Relaxed crystal structures

Nd2Rh2CuGe3 (Amm2), relaxed in r2SCAN:
{"group": "Amm2", "cell": {"a": 4.172, "b": 4.156, "c": 17.543}, "sites": [["Nd", "2a", 0, 0, 0], ["Nd", "2b", 0.5, 0, 0.2103], ["Rh", "2a", 0, 0, 0.354], ["Rh", "2b", 0.5, 0, 0.8535], ["Cu", "2a", 0, 0, 0.6381], ["Ge", "2a", 0, 0, 0.7765], ["Ge", "2b", 0.5, 0, 0.4292], ["Ge", "2b", 0.5, 0, 0.575]]}

NdRh2Ge2 (I4/mmm), relaxed in r2SCAN:
{"group": "I4/mmm", "cell": {"a": 4.156, "c": 10.471}, "sites": [["Nd", "2a", 0, 0, 0], ["Rh", "4d", 0, 0.5, 0.25], ["Ge", "4e", 0, 0, 0.3749]]}

NdRhCuGe2 (I-4m2), relaxed in r2SCAN:
{"group": "I-4m2", "cell": {"a": 4.187, "c": 10.222}, "sites": [["Nd", "2a", 0, 0, 0], ["Rh", "2c", 0, 0.5, 0.25], ["Cu", "2d", 0, 0.5, 0.75], ["Ge", "4e", 0, 0, 0.3753]]}

NdRhCuGe2 (Cmme), relaxed in r2SCAN:
{"group": "Cmme", "cell": {"a": 5.849, "b": 10.224, "c": 5.96}, "sites": [["Nd", "4g", 0, 0.25, 0.2442], ["Rh", "4a", 0.25, 0, 0], ["Cu", "4b", 0.25, 0, 0.5], ["Ge", "8m", 0, 0.6251, 0.2535]]}

Nd2RhGe6 (Amm2), relaxed in r2SCAN:
{"group": "Amm2", "cell": {"a": 4.213, "b": 4.019, "c": 22.377}, "sites": [["Nd", "2b", 0.5, 0, 0.163], ["Nd", "2b", 0.5, 0, 0.8289], ["Rh", "2a", 0, 0, 0.3882], ["Ge", "2a", 0, 0, 0.0597], ["Ge", "2a", 0, 0, 0.9491], ["Ge", "2a", 0, 0, 0.279], ["Ge", "2a", 0, 0, 0.7104], ["Ge", "2b", 0.5, 0, 0.4459], ["Ge", "2b", 0.5, 0, 0.5562]]}

Nd2Rh3CuGe4 (C222), relaxed in r2SCAN:
{"group": "C222", "cell": {"a": 5.874, "b": 10.393, "c": 5.877}, "sites": [["Nd", "4k", 0.25, 0.25, 0.2463], ["Rh", "2a", 0, 0, 0], ["Rh", "2b", 0, 0.5, 0], ["Rh", "2c", 0.5, 0, 0.5], ["Cu", "2d", 0, 0, 0.5], ["Ge", "8l", 0.2519, 0.6261, 0.2513]]}

Rh2Cu (P-3m1), relaxed in PBEsol:
{"group": "P-3m1", "cell": {"a": 2.653, "c": 12.723}, "sites": [["Cu", "2d", "1/3", "2/3", 0.0773], ["Rh", "2c", 0, 0, 0.2431], ["Rh", "2d", "1/3", "2/3", 0.5857]]}

Rh2Cu (P-3m1), relaxed in PBEsol:
{"group": "P-3m1", "cell": {"a": 2.653, "c": 19.083}, "sites": [["Cu", "1a", 0, 0, 0], ["Cu", "2d", "1/3", "2/3", 0.1033], ["Rh", "2d", "1/3", "2/3", 0.7861], ["Rh", "2c", 0, 0, 0.3281], ["Rh", "2d", "1/3", "2/3", 0.4426]]}

Rh2Cu (Pmmn), relaxed in PBEsol:
{"group": "Pmmn", "origin": 2, "cell": {"a": 2.648, "b": 3.741, "c": 15.647}, "sites": [["Cu", "2a", 0.25, 0.25, 0.0388], ["Cu", "2a", 0.25, 0.25, 0.8828], ["Rh", "2a", 0.25, 0.25, 0.2007], ["Rh", "2a", 0.25, 0.25, 0.7153], ["Rh", "2a", 0.25, 0.25, 0.3715], ["Rh", "2a", 0.25, 0.25, 0.5422]]}

Rh5Cu3 (R-3m), relaxed in r2SCAN:
{"group": "R-3m", "cell": {"a": 2.661, "c": 50.991}, "sites": [["Cu", "3a", 0, 0, 0], ["Cu", "6c", 0, 0, 0.3722], ["Rh", "6c", 0, 0, 0.0805], ["Rh", "6c", 0, 0, 0.2099], ["Rh", "3b", 0, 0, 0.5]]}
